Relaxed structures from a DFT study of an O vacancy near the interface of amorphous HfO2 on amorphous InGa3Zn2O8

They can include metastable forms and reference structures, such as a clean host or a free molecule. Learned potentials proposed many of the starting structures, and made any amorphous part.

A reaction's end (Ga30HHf40In10O159Zn20, charge +1), relaxed in r2SCAN:
260
Lattice="11 0 0 0 11 0 0 0 25.96" pbc="T T T"
H 8.364 1.634 0.078
O 6.262 8.355 0.083
Ga 0.872 4.856 0.165
O 0.636 1.351 0.412
Ga 1.791 9.347 0.582
O 4.511 5.729 0.747
O 4.314 10.98 0.655
O 0.419 8.129 0.873
O 3.429 8.45 0.916
Zn 4.782 1.884 0.978
O 10.253 5.847 0.956
In 9.807 2.499 1.179
O 7.747 10.153 1.183
O 1.821 5.524 1.651
O 7.181 5.791 1.691
Zn 7.29 0.901 1.759
Zn 7.014 7.855 1.82
In 9.776 9.807 1.82
O 1.058 10.382 1.956
O 6.284 2.593 2.103
Zn 5.702 4.548 2.096
Ga 4.508 9.767 2.097
Ga 1.43 1.29 2.157
O 3.183 2.027 2.182
Ga 0.515 6.779 2.265
O 8.911 7.831 2.331
O 0.616 3.05 2.418
O 9.361 0.873 2.485
Ga 8.886 5.62 2.543
In 3.469 6.752 2.477
O 8.932 3.741 2.629
Zn 2.623 3.839 2.716
O 5.232 8.067 2.869
O 5.778 0.04 2.993
O 1.724 7.858 3.137
O 4.24 4.885 3.38
O 3.352 10.16 3.482
O 10.577 5.841 3.566
Zn 4.059 0.997 3.728
Zn 7.589 2.849 3.673
Ga 1.509 9.658 3.74
Ga 0.149 4.102 3.915
O 10.304 9.629 3.966
O 1.183 0.757 4.079
O 8.145 6.066 4.281
In 10.094 0.787 4.524
In 9.043 7.959 4.501
Ga 6.738 10.65 4.493
O 1.889 4.316 4.564
Ga 5.437 7.879 4.735
O 7.086 8.887 4.718
O 8.017 0.984 4.936
O 3.478 6.903 4.872
O 10.243 2.971 5.047
O 6.575 3.57 5.081
Ga 3.473 5.051 5.18
O 3.673 1.997 5.26
Ga 7.206 5.19 5.556
O 1.617 9.308 5.593
O 5.882 6.428 5.734
O 5.857 0.259 5.984
In 1.909 1.248 6.034
Ga 2.759 8.02 6.135
Zn 5.059 2.895 6.188
O 4.571 8.692 6.352
O 9.737 7.899 6.456
O 10.821 0.322 6.555
Zn 0.021 9.308 6.698
Ga 7.46 1.11 6.782
Ga 10.442 3.399 6.821
O 4.072 4.525 6.852
Ga 4.743 10.378 7.126
O 1.056 2.653 7.326
O 7.946 5.182 7.267
O 10.539 5.15 7.296
O 3.033 0.016 7.398
Zn 5.661 7.23 7.431
O 6.319 2.33 7.576
O 9.09 2.306 7.576
Ga 9.122 6.615 7.625
O 2.035 7.431 7.715
O 8.324 10.748 7.775
Ga 9.938 0.62 8.217
O 7.413 7.642 8.232
Zn 0.931 5.879 8.289
O 5.793 10.407 8.614
In 7.696 3.608 8.683
O 0.391 9.832 8.663
Ga 4.207 4.664 8.791
O 4.549 6.653 8.895
Ga 7.453 9.416 8.856
Ga 2.2 10.34 8.908
Zn 1.773 2.662 9.031
O 3.775 2.862 9.147
Zn 5.473 1.533 9.182
O 10.208 6.907 9.212
Ga 2.856 7.392 9.453
O 6.015 4.622 9.592
O 2.373 5.463 9.602
O 3.473 9.179 9.565
O 1.954 0.778 9.98
O 9.921 1.011 10.047
Ga 10.721 8.698 10.02
O 7.184 2.047 10.088
O 8.947 9.34 10.13
In 6.334 6.639 10.197
O 8.87 4.164 10.446
O 6.427 8.829 10.483
O 1.347 7.848 10.598
Ga 9.564 5.875 10.681
Ga 4.87 9.885 10.68
O 4.85 0.705 10.786
O 1.141 3.146 10.772
Ga 8.312 0.924 11.01
Zn 0.5 0.456 11.159
In 3.328 2.001 11.206
O 8.159 6.864 11.191
Ga 1.855 4.813 11.419
Zn 7.227 3.468 11.556
O 3.555 4.031 11.682
O 10.983 5.329 11.691
Ga 7.954 8.806 11.688
O 5.087 6.689 11.872
O 0.09 9.611 11.853
In 10.276 3.14 12.014
O 7.688 10.68 12.21
O 4.508 9.367 12.391
O 8.36 2.097 12.5
Ga 4.748 5.065 12.524
Ga 1.148 8.052 12.493
O 10.999 1.298 12.843
O 2.114 6.335 12.817
O 2.833 0.952 12.934
O 6.246 4.124 12.988
Zn 5.692 8.063 13.194
O 1.304 3.744 13.337
O 10.595 7.422 13.406
O 7.593 8.252 13.384
Zn 10.37 10.402 13.466
Zn 3.457 10.225 13.638
O 9.717 4.194 13.808
Hf 0.248 5.531 13.867
Hf 7.42 0.804 14.079
Hf 1.591 1.97 14.094
O 2.115 8.623 14.064
O 4.292 5.241 14.368
Zn 8.934 7.48 14.526
O 5.742 2.02 14.704
Hf 3.182 6.924 14.704
O 8.914 10.667 14.732
Hf 5.716 4.008 15.048
O 4.922 7.941 14.974
O 0.503 10.739 15.06
O 8.489 2.134 15.329
O 6.121 10.61 15.271
O 1.661 5.676 15.36
O 3.073 2.475 15.491
O 3.288 10.588 15.534
O 7.308 5.057 15.607
O 10.068 5.956 15.613
O 0.459 2.137 15.777
Hf 9.116 4.096 15.794
Hf 9.949 0.834 16.097
Hf 4.609 0.982 16.101
O 7.959 7.884 16.15
Hf 1.57 9.448 16.152
Hf 6.171 8.852 16.416
O 2.711 7.663 16.608
O -0.001 8.1 16.716
O 5.399 3.937 17.044
O 10.957 4.102 17.03
Hf 1.844 2.98 17.147
Hf 0.682 6.195 17.068
O 10.102 10.373 17.503
O 5.944 1.197 17.614
O 5.488 7.171 17.557
O 8.446 4.259 17.724
Hf 9.136 8.482 17.735
Hf 6.847 5.604 17.806
O 3.49 1.847 17.883
O 9.527 1.821 17.877
O 4.939 9.698 17.927
O 7.489 9.684 17.903
O 2.135 10.085 17.907
O 2.178 4.813 18.013
Hf 3.695 8.06 18.432
O 1.046 1.801 18.591
O 8.243 6.832 18.681
Hf 5.264 2.823 18.799
Hf 10.074 3.634 18.88
O 10.765 5.75 18.906
O 1.666 7.504 18.997
Hf 10.051 0.404 19.249
Hf 6.39 10.913 19.197
Hf 2.657 0.489 19.309
O 6.098 4.727 19.44
O 10.141 8.427 19.546
O 3.841 6.418 19.656
O 6.9 2.073 19.803
Hf 1.782 5.605 19.916
O 4.607 0.92 20.002
O 3.256 9.404 20.105
O 8.342 10.79 20.119
O 0.754 10.781 20.188
O 0.726 3.891 20.348
O 8.877 4.527 20.262
O 9.835 2.077 20.45
O 4.15 3.43 20.418
Hf 9.469 6.506 20.435
Hf 0.981 8.762 20.499
O 6.121 9.725 20.912
O 2.343 1.564 21.159
Hf 7.623 3.271 21.226
Hf 4.729 5.306 21.167
O 0.406 6.795 21.276
O 8.047 7.674 21.316
Hf 0.536 2.265 21.519
O 2.657 5.595 21.748
Hf 8.07 9.619 21.792
Hf 4.374 9.041 21.875
O 10.221 9.459 21.939
Hf 4.17 1.991 21.981
O 6.628 4.886 21.98
O 5.267 7.163 22.006
O 2.28 8.451 22.168
O 6.207 2.165 22.505
O 9.127 5.71 22.495
O 4.29 10.963 22.569
O 8.696 2.776 22.892
O 4.219 3.947 22.893
Hf 7.213 6.65 22.93
O 0.472 3.446 23.125
Hf 1.624 6.769 23.068
O 0.4 0.917 23.251
O 7.083 8.69 23.433
O 8.617 10.762 23.512
Hf 10.626 10.132 23.727
Hf 9.671 4.33 23.827
O 3.151 1.696 24.027
O 0.341 8.208 23.991
O 4.283 8.924 24.049
Hf 7.057 2.216 24.3
O 3.082 6.349 24.42
O 0.29 5.784 24.5
O 5.77 5.951 24.463
Hf 3.883 10.848 24.589
Hf 1.258 2.161 24.674
O 8.407 6.68 24.749
O 6.223 0.379 24.803
Hf 4.127 4.47 24.769
O 8.005 3.934 24.973
O 1.931 10.299 24.984
Hf 7.46 9.819 25.105
O 5.425 2.995 25.372
Hf 10.167 7.339 25.387
Hf 4.604 7.43 25.371
O 10.664 3.506 25.53
O 2.322 3.812 25.464
O 9.553 9.387 25.46
Zn 7.203 5.469 25.783

A reaction's end (Ga30HHf40In10O159Zn20, charge +1), relaxed in r2SCAN:
260
Lattice="11 0 0 0 11 0 0 0 25.96" pbc="T T T"
O 6.248 8.472 0.184
O 0.995 1.268 0.301
O 4.319 10.968 0.531
Ga 1.751 9.306 0.631
Ga 0.808 4.465 0.748
O 4.491 5.734 0.748
O 0.19 8.31 0.935
O 3.412 8.463 0.892
Zn 4.551 1.932 0.984
In 9.209 2.431 1.043
O 10.218 5.807 0.991
O 8.082 10.233 1.138
Zn 7.093 0.944 1.37
O 1.763 5.862 1.495
O 7.166 5.781 1.735
Zn 7.026 7.799 1.893
Ga 4.559 9.717 2.001
In 9.928 9.862 1.983
O 1.252 10.372 2.034
Ga 1.186 1.345 2.144
Zn 5.61 4.595 2.082
O 5.964 2.67 2.216
O 3.097 1.86 2.27
O 0.845 3.357 2.337
Ga 0.45 6.918 2.275
O 10.223 1.023 2.408
O 8.905 7.817 2.409
In 3.396 6.706 2.492
Ga 8.891 5.631 2.603
O 8.933 3.755 2.692
O 5.217 7.992 2.824
O 5.898 10.983 2.765
O 1.715 7.96 3.133
Zn 2.943 3.393 3.396
O 4.223 4.928 3.488
Zn 7.44 2.881 3.556
O 10.605 5.92 3.595
O 3.601 10.054 3.581
Zn 4.162 0.912 3.712
Ga 1.746 9.746 3.78
Ga 0.265 4.227 3.91
O 10.102 9.742 4.1
O 1.307 0.749 4.165
O 8.161 6.079 4.343
Ga 6.795 10.671 4.34
In 10.173 0.877 4.545
In 8.972 8.001 4.559
Ga 5.351 7.921 4.709
O 7.004 8.909 4.709
O 8.045 1.028 4.79
O 1.924 4.409 4.771
O 3.439 7.026 4.881
O 10.413 3.02 5.015
O 3.682 2.147 5.098
O 6.622 3.568 5.118
Ga 3.534 5.224 5.296
Ga 7.176 5.217 5.573
O 1.621 9.371 5.618
O 5.803 6.431 5.701
O 5.833 0.332 5.799
In 1.957 1.36 6.059
Zn 5.064 2.955 6.16
Ga 2.746 8.099 6.197
O 4.57 8.729 6.382
O 9.731 7.954 6.488
O 10.854 0.416 6.593
Ga 7.451 1.172 6.645
Zn 10.976 9.405 6.66
Ga 10.488 3.468 6.79
O 4.107 4.555 6.913
Ga 4.794 10.447 7.032
O 1.098 2.746 7.349
O 7.903 5.246 7.294
O 10.522 5.203 7.309
O 3.096 0.114 7.374
Zn 5.662 7.26 7.413
O 6.311 2.33 7.535
O 9.091 2.393 7.503
Ga 9.12 6.654 7.633
O 2.058 7.418 7.735
O 8.321 10.821 7.676
Ga 9.895 0.726 8.18
O 7.406 7.696 8.201
Zn 0.932 5.896 8.31
O 5.832 10.477 8.516
O 0.451 9.827 8.637
In 7.685 3.632 8.657
Ga 4.215 4.679 8.842
Ga 7.459 9.479 8.791
O 4.564 6.675 8.902
Ga 2.235 10.384 8.867
Zn 5.496 1.508 9.146
Zn 1.782 2.692 9.063
O 3.794 2.866 9.162
O 10.215 6.941 9.222
Ga 2.871 7.415 9.467
O 3.493 9.211 9.539
O 6.022 4.633 9.637
O 2.386 5.472 9.621
O 1.978 0.797 9.977
O 9.923 1.054 10.016
Ga 10.737 8.73 9.985
O 7.191 2.066 10.052
O 8.944 9.398 10.071
In 6.34 6.676 10.177
O 8.864 4.188 10.434
O 6.416 8.874 10.437
O 1.367 7.867 10.6
Ga 9.564 5.895 10.675
Ga 4.853 9.885 10.703
O 4.888 0.7 10.774
O 1.129 3.163 10.79
Ga 8.31 0.946 10.982
Zn 0.502 0.475 11.131
In 3.375 2.003 11.197
O 8.165 6.909 11.156
Ga 1.856 4.824 11.439
Zn 7.221 3.492 11.533
Ga 7.948 8.847 11.635
O 3.561 4.035 11.687
O 10.973 5.349 11.695
O 0.074 9.621 11.82
O 5.109 6.693 11.871
In 10.27 3.148 12.003
O 7.677 10.706 12.177
O 4.487 9.359 12.401
O 8.365 2.11 12.475
Ga 4.772 5.065 12.514
Ga 1.145 8.062 12.482
O 0.028 1.302 12.839
O 2.105 6.343 12.813
O 2.869 0.974 12.934
O 6.24 4.092 13
Zn 5.7 8.068 13.193
O 1.311 3.777 13.338
O 7.593 8.289 13.334
O 10.595 7.445 13.417
Zn 10.366 10.409 13.436
Zn 3.442 10.227 13.65
O 9.711 4.189 13.799
Hf 0.226 5.543 13.867
Hf 7.413 0.807 14.055
Hf 1.625 2.008 14.072
O 2.115 8.62 14.057
O 4.277 5.234 14.352
Zn 8.934 7.548 14.49
O 5.736 1.998 14.709
Hf 3.175 6.915 14.69
O 8.891 10.656 14.695
O 4.92 7.928 14.965
Hf 5.664 3.98 15.061
O 0.449 10.646 15.06
O 8.501 2.119 15.303
O 1.648 5.676 15.348
O 6.113 10.594 15.275
O 3.1 2.495 15.498
O 3.256 10.597 15.543
O 7.259 5.031 15.614
O 10.053 5.935 15.618
O 0.507 2.05 15.763
Hf 9.079 4.094 15.774
Hf 9.944 0.796 16.068
Hf 4.612 0.953 16.11
O 7.958 7.894 16.111
Hf 1.555 9.406 16.152
Hf 6.157 8.829 16.413
O 2.718 7.639 16.599
O 10.997 8.056 16.733
O 10.94 4.038 17.003
O 5.379 3.897 17.068
Hf 0.667 6.145 17.065
Hf 1.836 2.917 17.154
O 10.067 10.327 17.478
O 5.946 1.17 17.628
O 5.481 7.137 17.555
O 8.419 4.209 17.711
Hf 9.12 8.43 17.726
Hf 6.811 5.547 17.819
O 3.476 1.796 17.895
O 9.519 1.778 17.853
O 7.465 9.623 17.922
O 4.919 9.674 17.918
O 2.117 10.019 17.919
O 2.164 4.759 17.996
Hf 3.684 8.018 18.429
O 1.019 1.702 18.582
O 8.233 6.771 18.65
Hf 5.247 2.777 18.829
Hf 10.044 3.578 18.856
O 10.739 5.687 18.891
O 1.652 7.437 18.989
Hf 10.082 0.367 19.21
Hf 6.386 10.88 19.199
Hf 2.657 0.419 19.317
O 6.088 4.674 19.471
O 10.102 8.369 19.553
O 3.834 6.373 19.662
O 6.888 2.03 19.834
Hf 1.771 5.54 19.907
O 4.602 0.869 20.005
O 3.262 9.355 20.105
O 8.368 10.744 20.096
O 0.741 10.71 20.207
O 0.72 3.818 20.299
O 8.851 4.457 20.251
O 9.814 2.017 20.447
Hf 9.453 6.425 20.421
O 4.134 3.391 20.451
Hf 0.961 8.686 20.502
O 6.133 9.676 20.911
O 2.33 1.51 21.139
Hf 4.699 5.268 21.196
Hf 7.597 3.238 21.253
O 0.386 6.703 21.262
O 7.992 7.573 21.263
Hf 0.516 2.204 21.495
O 2.643 5.518 21.738
Hf 8.105 9.499 21.689
Hf 4.364 9.002 21.873
Hf 4.122 1.968 22.019
O 6.58 4.824 22.037
O 5.262 7.136 22.023
O 10.287 9.27 21.97
O 2.259 8.379 22.155
O 6.137 2.118 22.523
O 9.039 5.622 22.481
O 4.255 10.923 22.598
O 8.616 2.682 22.95
Hf 7.204 6.612 22.944
O 4.175 3.932 22.957
H 8.816 0.821 23.068
O 0.372 3.431 23.057
Hf 1.583 6.658 23.082
O 0.395 0.882 23.236
O 8.719 10.874 23.303
O 7.19 8.721 23.407
Hf 10.836 9.983 23.71
Hf 9.685 4.316 23.866
O 3.098 1.671 23.989
O 0.525 8.106 24.107
O 4.32 8.916 24.053
Hf 6.89 2.37 24.343
O 0.147 5.718 24.348
O 3.103 6.379 24.407
O 5.792 5.998 24.5
Hf 3.657 10.781 24.573
Hf 1.218 2.223 24.651
Hf 3.999 4.516 24.83
O 8.402 6.684 24.753
O 1.813 10.12 24.917
O 7.981 3.961 25.019
O 6.624 0.531 25.069
O 9.531 9.269 25.111
Hf 7.543 9.753 25.16
O 5.289 3.025 25.429
Hf 10.204 7.219 25.377
Hf 4.615 7.442 25.387
O 2.248 3.832 25.534
O 10.595 3.401 25.632
Zn 7.207 5.514 25.829

A reaction's end (Ga30HHf40In10O159Zn20, charge +1), relaxed in HSE06:
260
Lattice="11 0 0 0 11 0 0 0 25.96" pbc="T T T"
H 8.372 1.677 0.097
Ga 0.861 4.868 0.149
O 6.252 8.383 0.087
O 0.642 1.365 0.423
Ga 1.778 9.349 0.595
O 4.327 10.989 0.643
O 4.501 5.753 0.745
O 10.245 5.859 0.947
O 0.412 8.131 0.873
O 3.423 8.468 0.913
Zn 4.773 1.896 0.982
In 9.813 2.509 1.191
O 7.772 10.167 1.166
O 1.811 5.526 1.637
Zn 7.295 0.911 1.739
O 7.181 5.795 1.693
Zn 7.008 7.856 1.818
In 9.766 9.817 1.836
O 1.037 10.385 1.963
O 6.279 2.598 2.106
Zn 5.7 4.56 2.106
Ga 4.505 9.777 2.09
Ga 1.42 1.292 2.169
O 3.17 2.031 2.186
Ga 0.511 6.777 2.256
O 8.904 7.843 2.345
O 0.608 3.044 2.432
O 9.365 0.885 2.496
In 3.462 6.76 2.464
O 8.933 3.752 2.628
Ga 8.885 5.63 2.551
Zn 2.607 3.848 2.712
O 5.214 8.074 2.87
O 5.775 0.041 2.988
O 1.728 7.859 3.117
O 4.221 4.904 3.37
O 3.339 10.172 3.46
O 10.581 5.835 3.55
Zn 4.044 1.003 3.725
Zn 7.588 2.857 3.673
Ga 1.509 9.656 3.736
Ga 0.142 4.102 3.919
O 10.28 9.637 3.969
O 1.175 0.754 4.094
O 8.16 6.075 4.292
In 10.09 0.787 4.529
In 9.02 7.978 4.507
Ga 6.729 10.658 4.488
O 1.883 4.323 4.561
Ga 5.424 7.883 4.732
O 7.07 8.895 4.705
O 8.013 0.979 4.943
O 3.472 6.91 4.876
O 10.249 2.969 5.054
O 6.572 3.594 5.071
Ga 3.458 5.065 5.171
O 3.671 1.978 5.278
Ga 7.207 5.204 5.56
O 1.601 9.288 5.579
O 5.886 6.443 5.73
O 5.853 0.255 5.982
In 1.903 1.253 6.038
Ga 2.755 8.025 6.134
Zn 5.06 2.91 6.182
O 4.561 8.698 6.343
O 9.724 7.901 6.451
O 10.803 0.321 6.561
Zn 0.015 9.31 6.701
Ga 7.444 1.104 6.779
Ga 10.441 3.401 6.826
O 4.065 4.537 6.84
Ga 4.735 10.38 7.121
O 1.043 2.635 7.333
O 10.541 5.148 7.297
O 7.951 5.184 7.267
O 3.02 0.002 7.388
Zn 5.659 7.236 7.431
O 6.322 2.333 7.573
O 9.084 2.322 7.583
Ga 9.122 6.615 7.623
O 2.044 7.429 7.712
O 8.308 10.759 7.78
Ga 9.912 0.641 8.205
O 7.409 7.647 8.227
Zn 0.924 5.897 8.289
O 5.787 10.401 8.604
In 7.687 3.615 8.688
O 0.407 9.814 8.666
Ga 4.207 4.675 8.779
O 4.544 6.663 8.898
Ga 7.449 9.413 8.851
Ga 2.2 10.345 8.91
Zn 1.781 2.663 9.035
Zn 5.479 1.544 9.187
O 3.775 2.879 9.153
O 10.199 6.901 9.214
Ga 2.852 7.395 9.449
O 6.012 4.644 9.561
O 2.374 5.465 9.6
O 3.46 9.183 9.577
O 1.958 0.783 9.98
O 9.908 0.995 10.034
Ga 10.724 8.694 10.016
O 7.179 2.067 10.1
O 8.947 9.329 10.122
In 6.324 6.641 10.201
O 8.865 4.167 10.448
O 6.423 8.831 10.475
O 1.343 7.834 10.599
Ga 9.557 5.872 10.683
Ga 4.866 9.885 10.677
O 4.836 0.703 10.771
O 1.124 3.155 10.77
Ga 8.311 0.944 11.01
Zn 0.486 0.455 11.141
In 3.33 1.999 11.204
O 8.15 6.865 11.171
Ga 1.849 4.813 11.409
Zn 7.262 3.482 11.585
O 3.54 4.019 11.696
O 10.977 5.331 11.696
Ga 7.95 8.816 11.671
O 0.096 9.603 11.845
O 5.1 6.663 11.882
In 10.297 3.146 12.038
O 7.689 10.695 12.2
O 4.519 9.365 12.385
O 8.39 2.1 12.501
Ga 4.739 5.046 12.534
Ga 1.146 8.039 12.49
O 0.022 1.296 12.837
O 2.112 6.325 12.818
O 2.849 0.963 12.932
O 6.229 4.101 13.001
Zn 5.699 8.059 13.188
O 1.292 3.738 13.344
O 10.603 7.417 13.412
O 7.601 8.259 13.359
Zn 10.401 10.411 13.464
Zn 3.455 10.221 13.625
O 9.717 4.198 13.814
Hf 0.254 5.529 13.869
Hf 7.433 0.795 14.084
Hf 1.604 1.967 14.095
O 2.12 8.612 14.058
O 4.296 5.233 14.376
Zn 8.934 7.493 14.511
O 5.758 2.014 14.727
Hf 3.188 6.92 14.703
O 8.932 10.672 14.721
O 4.933 7.926 14.971
Hf 5.715 3.999 15.063
O 0.517 10.733 15.07
O 8.509 2.124 15.331
O 6.135 10.603 15.276
O 1.667 5.682 15.36
O 3.084 2.465 15.495
O 3.296 10.581 15.527
O 7.309 5.035 15.624
O 10.081 5.939 15.619
O 0.474 2.13 15.775
Hf 9.126 4.087 15.8
Hf 9.964 0.826 16.097
Hf 4.618 0.964 16.105
O 7.976 7.891 16.143
Hf 1.587 9.435 16.153
Hf 6.178 8.835 16.42
O 2.73 7.662 16.604
O 0.013 8.088 16.725
O 10.963 4.086 17.035
Hf 1.852 2.966 17.148
O 5.41 3.939 17.066
Hf 0.68 6.176 17.068
O 10.095 10.362 17.499
O 5.945 1.183 17.621
O 5.509 7.154 17.562
O 8.461 4.25 17.731
Hf 9.142 8.47 17.735
Hf 6.853 5.573 17.823
O 3.499 1.838 17.88
O 9.547 1.812 17.876
O 4.947 9.677 17.922
O 7.488 9.66 17.907
O 2.152 10.07 17.905
O 2.174 4.804 18.007
Hf 3.706 8.042 18.434
O 1.063 1.778 18.581
O 8.254 6.817 18.68
Hf 5.265 2.8 18.81
Hf 10.086 3.622 18.888
O 10.776 5.735 18.914
O 1.683 7.489 19.001
Hf 10.065 0.395 19.244
Hf 6.396 10.897 19.196
Hf 2.661 0.476 19.305
O 6.139 4.679 19.472
O 10.148 8.408 19.544
O 3.849 6.385 19.645
O 6.898 2.052 19.812
Hf 1.785 5.593 19.913
O 4.606 0.913 19.998
O 3.275 9.384 20.102
O 8.353 10.777 20.106
O 0.768 10.762 20.174
O 0.741 3.874 20.344
O 8.899 4.513 20.279
O 9.869 2.057 20.44
O 4.161 3.425 20.428
Hf 9.472 6.502 20.435
Hf 0.985 8.749 20.495
O 6.13 9.731 20.914
O 2.348 1.551 21.154
Hf 7.577 3.305 21.21
Hf 4.715 5.305 21.184
O 0.412 6.788 21.275
O 8.055 7.674 21.319
Hf 0.547 2.255 21.52
O 2.657 5.602 21.747
Hf 8.084 9.618 21.783
Hf 4.384 9.05 21.876
O 10.239 9.455 21.929
Hf 4.164 1.988 21.987
O 6.608 4.907 22.002
O 5.26 7.171 21.998
O 2.28 8.454 22.161
O 6.189 2.188 22.506
O 9.114 5.722 22.509
O 4.295 10.969 22.581
O 8.663 2.797 22.871
O 4.2 3.949 22.9
Hf 7.207 6.672 22.933
O 0.462 3.437 23.124
Hf 1.623 6.779 23.065
O 0.405 0.919 23.258
O 7.066 8.712 23.415
O 8.64 10.737 23.499
Hf 10.637 10.127 23.719
Hf 9.669 4.321 23.809
O 3.138 1.691 24.031
O 0.348 8.209 23.991
O 4.273 8.931 24.047
Hf 7.034 2.256 24.298
O 3.08 6.363 24.421
O 0.28 5.788 24.491
O 5.763 5.971 24.469
Hf 3.863 10.847 24.594
Hf 1.251 2.171 24.681
O 6.274 0.409 24.815
Hf 4.115 4.495 24.767
O 8.388 6.74 24.755
O 8.01 3.958 24.963
O 1.926 10.299 24.999
Hf 7.479 9.823 25.094
O 5.411 3.021 25.377
Hf 10.166 7.348 25.384
Hf 4.603 7.447 25.375
O 10.659 3.51 25.531
O 2.313 3.824 25.454
O 9.568 9.394 25.453
Zn 7.217 5.495 25.777
